Relaxed structures from a DFT study of Sc on Mo's site in free-standing monolayer 2H-MoSe2

They can include metastable forms and reference structures, such as a clean host or a free molecule. Learned potentials proposed many of the starting structures, and made any amorphous part.

A slab (Mo35ScSe72, charge +2, net moment 1 μB), relaxed in r2SCAN+rVV10:
108
Lattice="19.822 0 0 -9.911 17.1663 0 0 0 19" pbc="T T F"
Se 6.619 1.912 7.839
Se 9.911 1.913 7.835
Se 13.212 1.914 7.839
Se -0.004 2.045 7.833
Se -1.666 4.845 7.822
Se 1.672 4.832 7.831
Se 4.966 4.775 7.839
Se 8.265 4.771 7.838
Se 11.561 4.769 7.841
Se 14.859 4.77 7.838
Se -3.31 7.644 7.839
Se 3.312 7.646 7.835
Se 6.613 7.626 7.836
Se 9.912 7.627 7.841
Se 13.212 7.627 7.833
Se 0.002 7.655 7.838
Se -4.946 10.477 7.839
Se -1.646 10.493 7.833
Se 1.648 10.491 7.835
Se 4.946 10.475 7.838
Se 8.265 10.484 7.84
Se 11.561 10.483 7.839
Se -6.546 13.3 7.821
Se -3.28 13.34 7.838
Se -0.001 13.347 7.835
Se 3.281 13.338 7.839
Se 6.545 13.294 7.819
Se -8.141 16.139 7.833
Se 8.132 16.138 7.848
Se -4.89 16.197 7.831
Se -1.633 16.211 7.835
Se 1.634 16.211 7.838
Se 4.876 16.187 7.819
Se 3.307 1.908 7.853
Se 16.539 1.894 7.862
Se 9.911 13.376 7.863
Sc 0.022 0.012 9.5
Mo 6.64 0 9.5
Mo 9.911 0.008 9.5
Mo 13.19 0.003 9.5
Mo 4.967 2.867 9.5
Mo 8.266 2.865 9.5
Mo 11.56 2.859 9.5
Mo 14.871 2.861 9.5
Mo -1.659 2.987 9.5
Mo 1.678 2.954 9.5
Mo 3.321 5.75 9.5
Mo 6.615 5.725 9.5
Mo 9.912 5.722 9.5
Mo 13.214 5.728 9.499
Mo 16.505 5.738 9.499
Mo -0.001 5.754 9.5
Mo -1.653 8.598 9.499
Mo 1.657 8.594 9.5
Mo 4.963 8.578 9.5
Mo 8.256 8.582 9.5
Mo 11.569 8.579 9.5
Mo 14.858 8.578 9.499
Mo -3.291 11.435 9.5
Mo 0.001 11.444 9.5
Mo 3.294 11.434 9.5
Mo 6.598 11.421 9.5
Mo 9.914 11.447 9.5
Mo 13.222 11.424 9.5
Mo -8.151 14.234 9.5
Mo 8.148 14.225 9.5
Mo -4.928 14.288 9.5
Mo -1.639 14.304 9.5
Mo 1.639 14.301 9.5
Mo 4.931 14.29 9.5
Mo -6.512 17.141 9.5
Mo 6.484 17.11 9.5
Se 3.307 1.908 11.147
Se 16.539 1.894 11.137
Se 9.911 13.376 11.138
Se 6.619 1.912 11.161
Se 9.911 1.913 11.164
Se 13.212 1.914 11.16
Se -0.004 2.045 11.167
Se -1.666 4.846 11.177
Se 1.672 4.832 11.169
Se 4.966 4.775 11.161
Se 8.265 4.771 11.162
Se 11.562 4.769 11.158
Se 14.859 4.77 11.161
Se -3.31 7.644 11.16
Se 3.312 7.646 11.165
Se 6.613 7.626 11.164
Se 9.912 7.627 11.158
Se 13.212 7.627 11.166
Se 0.002 7.655 11.162
Se -4.945 10.477 11.16
Se -1.646 10.493 11.166
Se 1.648 10.491 11.165
Se 4.946 10.475 11.162
Se 8.264 10.484 11.16
Se 11.561 10.483 11.161
Se -6.546 13.3 11.178
Se -3.28 13.339 11.162
Se 0 13.347 11.165
Se 3.281 13.338 11.16
Se 6.545 13.294 11.181
Se -8.141 16.139 11.167
Se 8.132 16.138 11.152
Se -4.889 16.197 11.169
Se -1.632 16.211 11.165
Se 1.634 16.211 11.162
Se 4.876 16.187 11.18

A slab (Mo35ScSe72, net moment 3 μB), relaxed in r2SCAN+rVV10:
108
Lattice="19.822 0 0 -9.911 17.1663 0 0 0 19" pbc="T T F"
Se 6.611 1.909 7.841
Se 9.911 1.909 7.839
Se 13.211 1.908 7.841
Se 0.001 2.028 7.821
Se -1.663 4.828 7.826
Se 1.663 4.829 7.826
Se 4.959 4.771 7.841
Se 8.26 4.769 7.841
Se 11.562 4.769 7.841
Se 14.863 4.771 7.841
Se -3.308 7.643 7.837
Se 3.308 7.643 7.838
Se 6.609 7.628 7.84
Se 9.911 7.627 7.841
Se 13.212 7.628 7.839
Se 0 7.651 7.839
Se -4.945 10.479 7.837
Se -1.648 10.492 7.836
Se 1.648 10.492 7.836
Se 4.945 10.479 7.837
Se 8.259 10.486 7.841
Se 11.563 10.486 7.841
Se -6.56 13.311 7.825
Se -3.284 13.34 7.838
Se 0 13.347 7.836
Se 3.284 13.34 7.839
Se 6.561 13.311 7.826
Se -8.154 16.152 7.82
Se -4.897 16.192 7.825
Se -1.637 16.209 7.837
Se 1.637 16.209 7.837
Se 4.898 16.192 7.826
Se 8.154 16.153 7.822
Se 3.292 1.9 7.864
Se 16.53 1.9 7.864
Se 9.911 13.365 7.863
Sc 0.001 -0.001 9.501
Mo 9.911 0.001 9.498
Mo 4.962 2.864 9.499
Mo 8.262 2.86 9.498
Mo 11.56 2.861 9.498
Mo 14.861 2.864 9.499
Mo -1.662 2.965 9.5
Mo 1.662 2.966 9.5
Mo -3.312 5.745 9.499
Mo 3.312 5.745 9.499
Mo 6.609 5.724 9.498
Mo 9.911 5.722 9.498
Mo 13.213 5.724 9.498
Mo 0 5.752 9.499
Mo -1.654 8.594 9.498
Mo 1.654 8.594 9.498
Mo 4.957 8.582 9.498
Mo 8.258 8.58 9.498
Mo 11.564 8.58 9.498
Mo 14.865 8.582 9.498
Mo -6.591 11.425 9.498
Mo -3.295 11.436 9.497
Mo 0 11.444 9.497
Mo 3.295 11.436 9.498
Mo 6.591 11.424 9.498
Mo 9.911 11.437 9.499
Mo -8.173 14.244 9.499
Mo 8.175 14.244 9.5
Mo -4.929 14.29 9.498
Mo -1.641 14.301 9.498
Mo 1.641 14.301 9.498
Mo 4.929 14.29 9.499
Mo -6.511 17.122 9.5
Mo 6.512 17.123 9.5
Mo -3.279 17.162 9.498
Mo 3.279 17.162 9.499
Se 3.293 1.9 11.135
Se 16.529 1.901 11.136
Se 9.911 13.364 11.136
Se 6.612 1.909 11.156
Se 9.911 1.909 11.157
Se 13.21 1.908 11.156
Se 0 2.028 11.179
Se -1.663 4.829 11.173
Se 1.663 4.83 11.173
Se 4.959 4.771 11.157
Se 8.261 4.769 11.155
Se 11.561 4.769 11.155
Se 14.863 4.771 11.156
Se -3.308 7.644 11.159
Se 3.308 7.644 11.159
Se 6.609 7.628 11.157
Se 9.911 7.627 11.155
Se 13.212 7.628 11.157
Se 0 7.653 11.158
Se -4.945 10.479 11.158
Se -1.648 10.493 11.159
Se 1.648 10.493 11.16
Se 4.945 10.479 11.159
Se 8.258 10.485 11.156
Se 11.564 10.485 11.156
Se -6.559 13.31 11.172
Se -3.284 13.339 11.157
Se 0 13.346 11.159
Se 3.284 13.34 11.158
Se 6.56 13.31 11.172
Se -8.153 16.151 11.18
Se -4.896 16.191 11.173
Se -1.637 16.208 11.159
Se 1.637 16.208 11.159
Se 4.896 16.191 11.173
Se 8.155 16.151 11.179

A slab (Mo35ScSe72, net moment 1 μB), relaxed in r2SCAN+rVV10:
108
Lattice="19.822 0 0 -9.911 17.1663 0 0 0 19" pbc="T T F"
Se 6.609 1.91 7.848
Se 9.909 1.911 7.838
Se 13.21 1.911 7.834
Se 0.006 2.031 7.831
Se -1.661 4.828 7.832
Se 1.666 4.83 7.835
Se 4.958 4.769 7.849
Se 8.258 4.769 7.844
Se 11.56 4.771 7.838
Se 14.863 4.773 7.837
Se -3.307 7.643 7.837
Se 3.308 7.641 7.843
Se 6.609 7.626 7.843
Se 9.91 7.627 7.84
Se 13.212 7.628 7.837
Se 0.002 7.65 7.841
Se -4.944 10.478 7.836
Se -1.647 10.491 7.836
Se 1.648 10.489 7.836
Se 4.945 10.476 7.835
Se 8.259 10.484 7.838
Se 11.563 10.486 7.84
Se -6.556 13.309 7.827
Se -3.284 13.34 7.839
Se -0.001 13.346 7.833
Se 3.284 13.338 7.831
Se 6.561 13.307 7.82
Se -8.14 16.147 7.83
Se -4.893 16.192 7.83
Se -1.638 16.21 7.837
Se 1.636 16.209 7.83
Se 4.898 16.194 7.821
Se 8.158 16.15 7.821
Se 3.293 1.898 7.874
Se 16.53 1.904 7.853
Se 9.917 13.365 7.859
Mo 9.912 0.002 9.495
Mo 4.96 2.864 9.509
Mo 8.263 2.861 9.501
Mo 11.561 2.862 9.493
Mo 14.863 2.863 9.492
Mo -1.667 2.956 9.5
Mo 1.66 2.966 9.509
Mo -3.315 5.747 9.498
Mo 3.315 5.746 9.508
Mo 6.609 5.723 9.504
Mo 9.911 5.722 9.498
Mo 13.213 5.724 9.495
Mo 0.002 5.755 9.504
Mo -1.653 8.593 9.499
Mo 1.654 8.594 9.501
Mo 4.957 8.582 9.501
Mo 8.259 8.58 9.498
Mo 11.564 8.579 9.496
Mo 14.865 8.581 9.496
Mo -6.589 11.423 9.497
Mo -3.294 11.435 9.497
Mo 0.001 11.444 9.496
Mo 3.296 11.437 9.494
Mo 6.592 11.421 9.494
Mo 9.909 11.439 9.496
Mo -8.172 14.237 9.5
Mo 8.175 14.247 9.493
Mo -4.926 14.289 9.501
Mo -1.639 14.301 9.496
Mo 1.643 14.301 9.491
Mo 4.927 14.287 9.489
Mo -6.503 17.121 9.508
Mo 6.519 17.131 9.49
Sc -9.902 17.162 9.501
Mo -3.276 17.161 9.503
Mo 3.277 17.164 9.489
Se 3.293 1.897 11.145
Se 13.21 1.908 11.149
Se 16.525 1.9 11.135
Se 9.911 13.364 11.134
Se 6.615 1.909 11.162
Se 9.915 1.909 11.155
Se -0.001 2.028 11.177
Se -1.667 4.828 11.17
Se 1.664 4.833 11.18
Se 4.961 4.772 11.165
Se 8.264 4.769 11.158
Se 11.562 4.768 11.153
Se 14.861 4.77 11.153
Se -3.309 7.643 11.159
Se 3.309 7.647 11.164
Se 6.611 7.63 11.159
Se 9.912 7.628 11.155
Se 13.212 7.627 11.155
Se -0.001 7.654 11.162
Se -4.944 10.477 11.158
Se -1.647 10.493 11.158
Se 1.649 10.495 11.158
Se 4.946 10.482 11.157
Se 8.258 10.486 11.154
Se 11.562 10.485 11.153
Se -6.557 13.306 11.173
Se -3.28 13.338 11.158
Se 0.004 13.348 11.155
Se 3.285 13.341 11.152
Se 6.559 13.31 11.163
Se -8.144 16.143 11.178
Se 8.152 16.148 11.167
Se -4.889 16.188 11.179
Se -1.632 16.208 11.159
Se 1.64 16.209 11.152
Se 4.897 16.193 11.158

A slab (Mo35ScSe72, charge +1, net moment 2 μB), relaxed in r2SCAN+rVV10:
108
Lattice="19.822 0 0 -9.911 17.1663 0 0 0 19" pbc="T T F"
Se 6.618 1.91 7.841
Se 9.914 1.91 7.838
Se 13.216 1.911 7.841
Se 0 2.041 7.84
Se -1.663 4.846 7.821
Se 1.672 4.834 7.828
Se 4.965 4.773 7.841
Se 8.264 4.769 7.841
Se 11.564 4.768 7.844
Se 14.864 4.765 7.841
Se -3.308 7.643 7.841
Se 3.312 7.645 7.836
Se 6.613 7.626 7.84
Se 9.913 7.624 7.841
Se 13.213 7.626 7.838
Se 0.003 7.654 7.839
Se -4.945 10.478 7.838
Se -1.647 10.493 7.836
Se 1.65 10.491 7.838
Se 4.946 10.475 7.837
Se 8.26 10.48 7.841
Se 11.565 10.48 7.842
Se -6.561 13.308 7.83
Se -3.283 13.34 7.84
Se 0 13.346 7.837
Se 3.284 13.336 7.84
Se 6.561 13.301 7.829
Se -8.146 16.147 7.815
Se 8.143 16.145 7.84
Se -4.895 16.194 7.83
Se -1.635 16.209 7.838
Se 1.637 16.209 7.841
Se 4.882 16.183 7.822
Se 3.305 1.902 7.858
Se 16.547 1.891 7.869
Se 9.916 13.353 7.858
Mo 9.912 0.005 9.5
Mo 13.195 0.001 9.501
Mo 4.966 2.865 9.5
Mo 8.268 2.862 9.5
Mo 11.564 2.857 9.5
Mo 14.872 2.857 9.5
Mo -1.648 2.992 9.5
Mo 1.676 2.963 9.5
Mo -3.314 5.738 9.5
Mo 3.32 5.749 9.5
Mo 6.613 5.722 9.5
Mo 9.913 5.721 9.5
Mo 13.219 5.723 9.5
Mo 0 5.753 9.5
Mo -1.651 8.596 9.5
Mo 1.658 8.593 9.5
Mo 4.959 8.581 9.5
Mo 8.262 8.577 9.5
Mo 11.566 8.575 9.5
Mo 14.862 8.58 9.5
Mo -6.592 11.421 9.5
Mo -3.294 11.435 9.5
Mo 0.001 11.443 9.5
Mo 3.298 11.434 9.5
Mo 6.592 11.416 9.5
Mo 9.912 11.433 9.501
Mo -8.184 14.239 9.5
Mo 8.182 14.233 9.501
Mo -4.929 14.29 9.5
Mo -1.639 14.301 9.5
Mo 1.641 14.298 9.5
Mo 4.928 14.289 9.501
Sc -9.875 17.146 9.499
Mo -6.512 17.134 9.5
Mo 6.496 17.098 9.5
Mo -3.276 17.164 9.5
Se 3.305 1.902 11.142
Se 16.547 1.89 11.132
Se 9.916 13.353 11.143
Se 6.618 1.91 11.159
Se 9.914 1.91 11.163
Se 13.216 1.911 11.16
Se 0 2.041 11.16
Se -1.663 4.846 11.179
Se 1.672 4.834 11.172
Se 4.965 4.773 11.16
Se 8.264 4.769 11.159
Se 11.564 4.768 11.157
Se 14.864 4.766 11.16
Se -3.308 7.643 11.159
Se 3.312 7.645 11.164
Se 6.613 7.626 11.16
Se 9.913 7.624 11.16
Se 13.213 7.626 11.163
Se 0.003 7.654 11.161
Se -4.944 10.478 11.162
Se -1.647 10.493 11.164
Se 1.65 10.491 11.163
Se 4.946 10.475 11.164
Se 8.26 10.48 11.16
Se 11.565 10.48 11.159
Se -6.561 13.308 11.17
Se -3.283 13.339 11.161
Se 0 13.346 11.164
Se 3.284 13.336 11.161
Se 6.561 13.301 11.172
Se -8.146 16.147 11.185
Se 8.143 16.145 11.16
Se -4.895 16.194 11.171
Se -1.635 16.209 11.162
Se 1.637 16.209 11.16
Se 4.883 16.184 11.179

A slab (Mo35ScSe72, charge +1), relaxed in r2SCAN+rVV10:
108
Lattice="19.822 0 0 -9.911 17.1663 0 0 0 19" pbc="T T F"
Se 3.318 1.916 7.838
Se 6.62 1.913 7.842
Se 9.911 1.914 7.839
Se 13.215 1.916 7.845
Se -0.008 2.036 7.838
Se -1.666 4.843 7.83
Se 1.672 4.817 7.85
Se 4.966 4.778 7.842
Se 8.266 4.773 7.839
Se 11.562 4.77 7.842
Se 14.861 4.774 7.838
Se -3.307 7.646 7.841
Se 3.31 7.646 7.835
Se 6.612 7.627 7.839
Se 9.912 7.629 7.842
Se 13.214 7.629 7.84
Se 0.003 7.656 7.836
Se -4.943 10.48 7.841
Se -1.645 10.494 7.837
Se 1.648 10.491 7.838
Se 4.944 10.474 7.838
Se 8.266 10.487 7.844
Se 11.564 10.485 7.838
Se -6.547 13.301 7.827
Se -3.279 13.341 7.836
Se -0.002 13.348 7.838
Se 3.279 13.338 7.841
Se 6.541 13.294 7.819
Se -8.15 16.139 7.838
Se 8.123 16.133 7.847
Se -4.903 16.206 7.849
Se -1.634 16.21 7.835
Se 1.632 16.211 7.838
Se 4.874 16.186 7.821
Se 16.534 1.889 7.864
Se 9.903 13.378 7.867
Sc 0.012 0.006 9.501
Mo 3.364 0.011 9.5
Mo 6.647 0.001 9.5
Mo 9.91 0.005 9.5
Mo 1.689 2.906 9.5
Mo 4.963 2.867 9.5
Mo 8.265 2.869 9.5
Mo 11.56 2.861 9.5
Mo 14.874 2.87 9.5
Mo -1.643 2.972 9.5
Mo 6.617 5.724 9.5
Mo 9.913 5.724 9.5
Mo 13.214 5.725 9.501
Mo 16.502 5.743 9.501
Mo -0.005 5.765 9.501
Mo 3.325 5.756 9.501
Mo -1.649 8.597 9.501
Mo 1.655 8.592 9.501
Mo 4.959 8.58 9.5
Mo 8.258 8.582 9.5
Mo 11.565 8.582 9.5
Mo 14.865 8.582 9.501
Mo -3.29 11.44 9.501
Mo 0.002 11.446 9.501
Mo 3.294 11.433 9.5
Mo 6.591 11.421 9.5
Mo 9.922 11.447 9.5
Mo 13.224 11.421 9.5
Mo 8.143 14.219 9.5
Mo -8.152 14.255 9.5
Mo -4.922 14.279 9.5
Mo -1.642 14.305 9.5
Mo 1.638 14.303 9.5
Mo 4.929 14.289 9.5
Mo 6.477 17.115 9.5
Mo 3.275 17.164 9.5
Se 16.534 1.888 11.136
Se 9.903 13.378 11.133
Se 3.319 1.915 11.163
Se 6.62 1.912 11.158
Se 9.911 1.914 11.161
Se 13.215 1.915 11.156
Se -0.008 2.036 11.163
Se -1.666 4.842 11.171
Se 1.672 4.817 11.151
Se 4.966 4.778 11.159
Se 8.266 4.773 11.162
Se 11.562 4.77 11.159
Se 14.861 4.774 11.163
Se -3.307 7.646 11.161
Se 3.31 7.646 11.166
Se 6.612 7.627 11.161
Se 9.912 7.629 11.158
Se 13.214 7.629 11.161
Se 0.003 7.656 11.166
Se -4.943 10.48 11.16
Se -1.645 10.494 11.164
Se 1.648 10.491 11.163
Se 4.944 10.474 11.163
Se 8.266 10.488 11.156
Se 11.564 10.485 11.162
Se -6.548 13.301 11.173
Se -3.279 13.341 11.165
Se -0.002 13.349 11.163
Se 3.279 13.338 11.159
Se 6.541 13.294 11.181
Se -8.15 16.139 11.162
Se 8.123 16.133 11.153
Se -4.903 16.206 11.151
Se -1.635 16.211 11.166
Se 1.632 16.211 11.163
Se 4.874 16.186 11.179

A slab (Mo35ScSe72, charge +1, net moment 2 μB), relaxed in HSE06:
108
Lattice="19.6876 0 0 -9.8438 17.05 0 0 0 19" pbc="T T F"
Se 6.573 1.898 7.849
Se 9.845 1.898 7.845
Se 13.125 1.898 7.848
Se -0.003 2.042 7.846
Se 4.931 4.743 7.849
Se 8.208 4.737 7.848
Se 14.763 4.735 7.848
Se -1.653 4.824 7.82
Se 1.659 4.806 7.832
Se -3.288 7.594 7.849
Se 0.003 7.606 7.847
Se 3.289 7.595 7.844
Se 6.567 7.575 7.847
Se 9.845 7.573 7.849
Se 13.123 7.574 7.845
Se -4.912 10.408 7.846
Se -1.638 10.423 7.844
Se 1.636 10.422 7.845
Se 4.911 10.404 7.844
Se 8.201 10.408 7.849
Se 11.487 10.408 7.849
Se -6.516 13.218 7.834
Se 3.258 13.245 7.847
Se 6.511 13.21 7.832
Se -3.263 13.25 7.848
Se -0.002 13.256 7.844
Se -8.086 16.035 7.815
Se 8.073 16.031 7.846
Se -4.862 16.084 7.834
Se -1.626 16.1 7.846
Se 1.623 16.101 7.849
Se 4.84 16.069 7.82
Se 3.284 1.891 7.868
Se 16.438 1.876 7.885
Se 11.484 4.736 7.851
Se 9.848 13.26 7.868
Mo 9.842 0.007 9.501
Mo 4.935 2.849 9.5
Mo 8.211 2.843 9.501
Mo 11.485 2.837 9.501
Mo 14.764 2.843 9.501
Mo -1.634 2.998 9.5
Mo 1.671 2.956 9.5
Mo -3.289 5.7 9.501
Mo -0.004 5.717 9.5
Mo 3.294 5.712 9.5
Mo 6.568 5.686 9.501
Mo 9.845 5.683 9.501
Mo 13.129 5.685 9.501
Mo -1.642 8.539 9.501
Mo 1.646 8.537 9.501
Mo 4.925 8.523 9.501
Mo 8.204 8.519 9.501
Mo 11.487 8.517 9.501
Mo 14.759 8.523 9.501
Mo -6.547 11.346 9.501
Mo 6.544 11.341 9.501
Mo -3.273 11.359 9.501
Mo -0.001 11.367 9.501
Mo 3.274 11.356 9.501
Mo 9.844 11.352 9.501
Mo -8.123 14.138 9.5
Mo 8.119 14.125 9.5
Mo -4.898 14.194 9.501
Mo -1.63 14.205 9.501
Mo 1.628 14.202 9.501
Mo 4.891 14.194 9.501
Sc -9.808 17.029 9.499
Mo -6.462 17.016 9.5
Mo -3.256 17.047 9.501
Mo 3.263 17.048 9.501
Mo 6.43 16.966 9.5
Se 3.284 1.891 11.133
Se 16.438 1.876 11.116
Se 9.848 13.26 11.133
Se 6.573 1.898 11.152
Se 9.845 1.898 11.156
Se 13.125 1.898 11.154
Se -0.003 2.042 11.154
Se 4.93 4.743 11.152
Se 8.208 4.737 11.153
Se 11.484 4.736 11.15
Se 14.763 4.735 11.153
Se -1.652 4.824 11.181
Se 1.659 4.806 11.169
Se -3.288 7.594 11.152
Se 0.003 7.606 11.154
Se 3.289 7.595 11.157
Se 6.567 7.575 11.154
Se 9.845 7.573 11.153
Se 13.123 7.574 11.156
Se -4.912 10.408 11.156
Se -1.638 10.423 11.157
Se 1.636 10.422 11.156
Se 4.911 10.404 11.157
Se 8.201 10.408 11.153
Se 11.487 10.408 11.152
Se -6.516 13.218 11.167
Se 3.258 13.245 11.154
Se 6.511 13.21 11.169
Se -3.263 13.25 11.153
Se -0.002 13.256 11.157
Se -8.087 16.035 11.185
Se 8.074 16.031 11.154
Se -4.862 16.084 11.167
Se -1.626 16.1 11.156
Se 1.623 16.101 11.152
Se 4.84 16.069 11.181

A slab (Mo35ScSe72, charge +1), relaxed in HSE06:
108
Lattice="19.6876 0 0 -9.8438 17.05 0 0 0 19" pbc="T T F"
Se 3.303 1.905 7.839
Se 9.844 1.899 7.846
Se -0.008 2.032 7.84
Se 4.934 4.746 7.85
Se 8.21 4.739 7.845
Se 11.483 4.737 7.849
Se 14.76 4.74 7.843
Se -1.656 4.815 7.831
Se -3.285 7.592 7.848
Se 0.004 7.601 7.843
Se 3.286 7.591 7.841
Se 6.567 7.574 7.846
Se 9.844 7.576 7.849
Se 13.123 7.576 7.846
Se -4.91 10.407 7.848
Se -1.636 10.421 7.843
Se 1.635 10.418 7.844
Se 4.909 10.399 7.845
Se 11.485 10.412 7.844
Se -6.499 13.206 7.829
Se 3.252 13.244 7.848
Se 6.488 13.198 7.819
Se -3.258 13.252 7.843
Se -0.004 13.256 7.844
Se -8.085 16.023 7.839
Se -1.626 16.1 7.841
Se 1.617 16.101 7.845
Se 4.832 16.07 7.821
Se 6.577 1.899 7.851
Se 13.124 1.9 7.852
Se 16.424 1.873 7.878
Se 1.662 4.778 7.857
Se 8.208 10.415 7.851
Se 9.836 13.29 7.881
Se 8.055 16.016 7.857
Se -4.874 16.099 7.857
Sc 0.031 0.014 9.501
Mo 3.339 0.027 9.501
Mo 6.602 -0.001 9.501
Mo 9.84 0.004 9.5
Mo 4.931 2.847 9.501
Mo 8.212 2.85 9.5
Mo 11.482 2.84 9.5
Mo 1.691 2.876 9.501
Mo 14.769 2.853 9.5
Mo -1.624 2.966 9.501
Mo -0.009 5.722 9.5
Mo 3.301 5.717 9.5
Mo 6.574 5.685 9.5
Mo 9.846 5.684 9.5
Mo 13.125 5.685 9.5
Mo 16.39 5.701 9.5
Mo -1.638 8.537 9.5
Mo 1.645 8.532 9.5
Mo 4.924 8.519 9.5
Mo 8.201 8.524 9.5
Mo 11.487 8.524 9.5
Mo 14.762 8.522 9.5
Mo 6.544 11.346 9.5
Mo 13.133 11.344 9.5
Mo -3.269 11.362 9.5
Mo 0 11.366 9.499
Mo 3.27 11.353 9.499
Mo 9.854 11.363 9.5
Mo 8.067 14.11 9.5
Mo -8.08 14.156 9.501
Mo -4.892 14.18 9.5
Mo -1.631 14.207 9.5
Mo 1.624 14.205 9.499
Mo 4.892 14.19 9.5
Mo 3.254 17.043 9.5
Mo 6.413 16.986 9.5
Se 13.124 1.9 11.148
Se 16.424 1.873 11.123
Se 1.662 4.778 11.143
Se 8.208 10.415 11.149
Se 9.835 13.289 11.12
Se 8.056 16.016 11.142
Se -4.873 16.099 11.144
Se 3.303 1.906 11.162
Se 6.577 1.899 11.15
Se 9.844 1.899 11.154
Se -0.009 2.033 11.162
Se 4.934 4.746 11.151
Se 8.21 4.739 11.155
Se 11.483 4.736 11.151
Se 14.76 4.74 11.157
Se -1.656 4.815 11.17
Se -3.285 7.593 11.152
Se 0.004 7.602 11.157
Se 3.286 7.591 11.159
Se 6.567 7.575 11.154
Se 9.844 7.576 11.151
Se 13.123 7.576 11.154
Se -4.91 10.407 11.152
Se -1.635 10.421 11.156
Se 1.635 10.418 11.155
Se 4.909 10.399 11.154
Se 11.485 10.412 11.156
Se -6.498 13.206 11.172
Se 3.252 13.244 11.151
Se 6.487 13.198 11.181
Se -3.257 13.251 11.157
Se -0.003 13.256 11.155
Se -8.085 16.023 11.163
Se -1.625 16.099 11.159
Se 1.617 16.1 11.155
Se 4.832 16.07 11.179

A slab (Mo35ScSe72, charge +1), relaxed in HSE06:
108
Lattice="19.6876 0 0 -9.8438 17.05 0 0 0 19" pbc="T T F"
Se 6.575 1.898 7.847
Se 9.846 1.898 7.845
Se 13.126 1.897 7.847
Se -0.003 2.047 7.846
Se 4.932 4.742 7.848
Se 8.209 4.737 7.847
Se 14.764 4.734 7.848
Se -1.652 4.827 7.818
Se 1.66 4.807 7.832
Se -3.288 7.595 7.848
Se 0.003 7.607 7.846
Se 3.289 7.596 7.843
Se 6.568 7.575 7.846
Se 9.846 7.572 7.847
Se 13.123 7.574 7.845
Se -4.912 10.408 7.845
Se -1.638 10.424 7.843
Se 1.637 10.422 7.844
Se 4.911 10.404 7.843
Se 8.203 10.408 7.849
Se 11.487 10.407 7.848
Se -6.518 13.219 7.837
Se 3.257 13.244 7.847
Se 6.511 13.209 7.833
Se -3.263 13.25 7.846
Se -0.003 13.256 7.843
Se -8.091 16.038 7.819
Se 8.069 16.03 7.847
Se -4.863 16.085 7.837
Se -1.626 16.1 7.844
Se 1.622 16.1 7.849
Se 4.837 16.067 7.819
Se 3.285 1.894 7.864
Se 16.44 1.875 7.887
Se 11.486 4.735 7.851
Se 9.846 13.258 7.865
Mo 6.59 -0.001 9.5
Mo 9.841 0.006 9.5
Mo 4.935 2.846 9.499
Mo 8.212 2.844 9.5
Mo 11.486 2.837 9.5
Mo 14.765 2.842 9.5
Mo -1.632 3.005 9.5
Mo 1.676 2.954 9.499
Mo -3.288 5.701 9.5
Mo -0.004 5.719 9.5
Mo 3.295 5.714 9.499
Mo 6.569 5.685 9.499
Mo 9.846 5.682 9.5
Mo 13.13 5.685 9.5
Mo -1.642 8.54 9.5
Mo 1.647 8.537 9.5
Mo 4.925 8.523 9.5
Mo 8.205 8.518 9.5
Mo 11.487 8.516 9.5
Mo 14.76 8.524 9.5
Mo -6.548 11.344 9.5
Mo 6.543 11.339 9.5
Mo -3.274 11.359 9.5
Mo -0.001 11.367 9.5
Mo 3.274 11.355 9.5
Mo 9.846 11.353 9.5
Mo -8.13 14.143 9.5
Mo 8.124 14.121 9.5
Mo -4.896 14.193 9.5
Mo -1.631 14.205 9.5
Mo 1.627 14.201 9.5
Mo 4.889 14.194 9.5
Sc -9.817 17.035 9.499
Mo -6.47 17.019 9.499
Mo 3.263 17.047 9.5
Mo 6.426 16.961 9.5
Se 3.285 1.894 11.134
Se 16.441 1.875 11.113
Se 11.486 4.735 11.149
Se 9.846 13.258 11.135
Se 6.574 1.898 11.152
Se 9.846 1.898 11.155
Se 13.126 1.897 11.153
Se -0.003 2.046 11.152
Se 4.932 4.742 11.15
Se 8.209 4.737 11.152
Se 14.764 4.734 11.153
Se -1.652 4.827 11.182
Se 1.66 4.807 11.166
Se -3.288 7.595 11.152
Se 0.003 7.607 11.153
Se 3.289 7.595 11.157
Se 6.568 7.574 11.153
Se 9.845 7.572 11.152
Se 13.123 7.574 11.155
Se -4.912 10.408 11.155
Se -1.638 10.424 11.157
Se 1.637 10.422 11.155
Se 4.911 10.403 11.157
Se 8.202 10.408 11.151
Se 11.487 10.407 11.152
Se -6.518 13.219 11.163
Se 3.257 13.244 11.153
Se 6.511 13.209 11.167
Se -3.263 13.25 11.154
Se -0.003 13.256 11.157
Se -8.091 16.038 11.18
Se 8.07 16.029 11.153
Se -4.863 16.086 11.163
Se -1.627 16.1 11.155
Se 1.622 16.1 11.152
Se 4.837 16.067 11.182
